Relaxed structures: R-3m RbLuS2(10-14) on P63/mmc BaAgP(0001)

2 cells of RbLuS2(10-14) on 4 of BaAgP(0001), with [1-210] along [1-100]; the film is strained by +1.2% and −1.7% in the plane and +0.3% along its normal. The learned potential PET-MAD placed the film on the substrate, for up to three pairs of terminations. DFT then relaxed up to 6 Å on each side of the interface, with the rest of the substrate held and the rest of the film rigid, and the same atoms of each slab alone.

The interface (20 Ag, 20 Ba, 14 Lu, 20 P, 14 Rb and 28 S atoms), relaxed in r2SCAN+rVV10:
116
Lattice="0 7.7661 0 -8.9675 0 0 0 0 56" pbc="T T F"
Ba -4.486 0.079 6.93
Ba -0.002 0.079 6.93
Ag -4.486 5.013 8.573
Ag -0.002 5.013 8.573
P -6.726 6.474 8.623
P -2.243 6.474 8.623
Ag -6.725 1.42 8.831
Ag -2.241 1.42 8.831
P -4.484 2.541 8.972
P -0.001 2.541 8.972
Ba -6.728 3.928 10.964
Ba -2.244 3.928 10.964
Ba -4.487 7.725 10.992
Ba -0.003 7.725 10.992
P -6.726 1.294 13.197
P -2.242 1.294 13.197
Ag -4.484 2.589 13.197
Ag 0 2.589 13.197
P -4.484 5.177 13.197
P 0 5.177 13.197
Ag -6.726 6.472 13.197
Ag -2.242 6.472 13.197
Ba -4.484 0 15.414
Ba 0 0 15.414
Ba -6.726 3.883 15.414
Ba -2.242 3.883 15.414
Ag -6.726 1.294 17.63
Ag -2.242 1.294 17.63
P -4.484 2.589 17.63
P 0 2.589 17.63
Ag -4.484 5.177 17.63
Ag 0 5.177 17.63
P -6.726 6.472 17.63
P -2.242 6.472 17.63
Ba -4.484 0 19.846
Ba 0 0 19.846
Ba -6.726 3.883 19.846
Ba -2.242 3.883 19.846
P -6.726 1.294 22.062
P -2.242 1.294 22.062
Ag -4.484 2.589 22.062
Ag 0 2.589 22.062
P -4.484 5.177 22.062
P 0 5.177 22.062
Ag -6.726 6.472 22.062
Ag -2.242 6.472 22.062
Ba -8.96 0.034 24.32
Ba -4.494 0.037 24.267
Ba -6.73 3.859 24.269
Ba -2.241 3.855 24.253
P -2.206 6.433 26.294
Ag -4.485 5.368 26.402
P -6.756 6.435 26.427
P -4.505 2.591 26.461
Ag -8.962 5.229 26.515
Ag -2.326 1.153 26.595
Ag -6.682 1.155 26.656
P -8.949 2.574 26.784
Ba -2.377 3.913 28.323
Ba -6.592 3.914 28.389
Rb -0.186 7.725 29.113
S -2.789 1.934 30.92
S -2.795 5.758 30.933
Rb -0.038 3.799 31.261
Lu -4.515 7.736 31.318
S -6.34 1.944 31.397
S -6.343 5.739 31.394
Lu -4.468 3.839 31.586
S -4.516 7.726 33.916
Rb -1.795 1.832 34.058
Lu -6.394 1.881 34.144
S -4.5 3.843 34.094
Lu -6.396 5.805 34.141
Rb -1.79 5.854 34.054
S -8.193 3.843 34.372
S -8.174 7.728 34.377
S -6.278 1.892 36.838
S -6.278 5.775 36.838
Lu -8.135 3.855 37.075
Rb -3.651 3.857 37.077
Lu -8.135 7.738 37.075
Rb -3.651 7.74 37.077
S -1.023 1.937 37.316
S -1.023 5.82 37.316
S -8.057 3.833 39.778
S -8.057 7.716 39.778
Rb -5.431 1.915 40.017
Lu -0.947 1.913 40.015
Rb -5.431 5.798 40.017
Lu -0.947 5.796 40.015
S -2.803 3.878 40.256
S -2.803 7.761 40.256
S -0.87 1.892 42.718
S -0.87 5.775 42.718
Rb -7.211 3.857 42.957
Lu -2.727 3.855 42.955
Rb -7.211 7.74 42.957
Lu -2.727 7.738 42.955
S -4.583 1.937 43.196
S -4.583 5.82 43.196
S -2.667 3.867 45.698
S -2.667 7.75 45.698
Lu -4.492 1.925 45.91
Rb -0.087 1.927 45.921
Lu -4.492 5.808 45.91
Rb -0.087 5.81 45.921
S -6.384 3.869 46.007
S -6.384 7.752 46.007
S -4.585 1.927 48.613
Lu -6.479 3.869 48.579
S -4.585 5.811 48.613
Lu -6.479 7.752 48.579
S -8.18 1.927 49.042
S -8.18 5.81 49.042
Rb -1.936 3.868 49.094
Rb -1.936 7.751 49.094

The strained slab of R-3m RbLuS2(10-14) alone (14 Lu, 14 Rb and 28 S atoms), relaxed in r2SCAN+rVV10:
56
Lattice="0 7.7661 0 -8.9675 0 0 0 0 32" pbc="T T F"
Rb -8.958 3.853 6.921
Rb -8.958 7.738 6.909
S -2.732 1.912 6.986
S -2.732 5.795 6.985
S -6.304 1.912 7.418
S -6.304 5.795 7.418
Lu -4.434 3.854 7.453
Lu -4.434 7.737 7.453
S -4.516 3.853 10.014
S -4.516 7.736 10.015
Lu -6.396 1.911 10.126
Rb -1.835 1.912 10.117
Lu -6.396 5.795 10.126
Rb -1.833 5.795 10.116
S -8.209 3.854 10.331
S -8.209 7.737 10.331
S -6.306 1.901 12.828
S -6.306 5.784 12.828
Lu -8.163 3.864 13.065
Rb -3.679 3.866 13.067
Lu -8.163 7.747 13.065
Rb -3.679 7.749 13.067
S -1.051 1.946 13.306
S -1.051 5.829 13.306
S -8.086 3.843 15.768
S -8.086 7.726 15.768
Rb -5.459 1.925 16.007
Lu -0.976 1.923 16.005
Rb -5.459 5.808 16.007
Lu -0.976 5.806 16.005
S -2.831 0.005 16.246
S -2.831 3.888 16.246
S -0.898 1.901 18.708
S -0.898 5.784 18.708
Rb -7.239 3.866 18.947
Lu -2.756 3.864 18.945
Rb -7.239 7.749 18.947
Lu -2.756 7.747 18.945
S -4.611 1.946 19.186
S -4.611 5.829 19.186
S -2.695 3.876 21.688
S -2.695 7.759 21.688
Lu -4.521 1.934 21.9
Rb -0.116 1.936 21.911
Lu -4.521 5.817 21.9
Rb -0.116 5.819 21.911
S -6.413 3.878 21.997
S -6.413 7.761 21.997
S -4.614 1.937 24.603
Lu -6.507 3.878 24.569
S -4.614 5.82 24.603
Lu -6.507 7.761 24.569
S -8.209 1.936 25.032
S -8.209 5.819 25.032
Rb -1.964 3.878 25.084
Rb -1.964 7.761 25.084
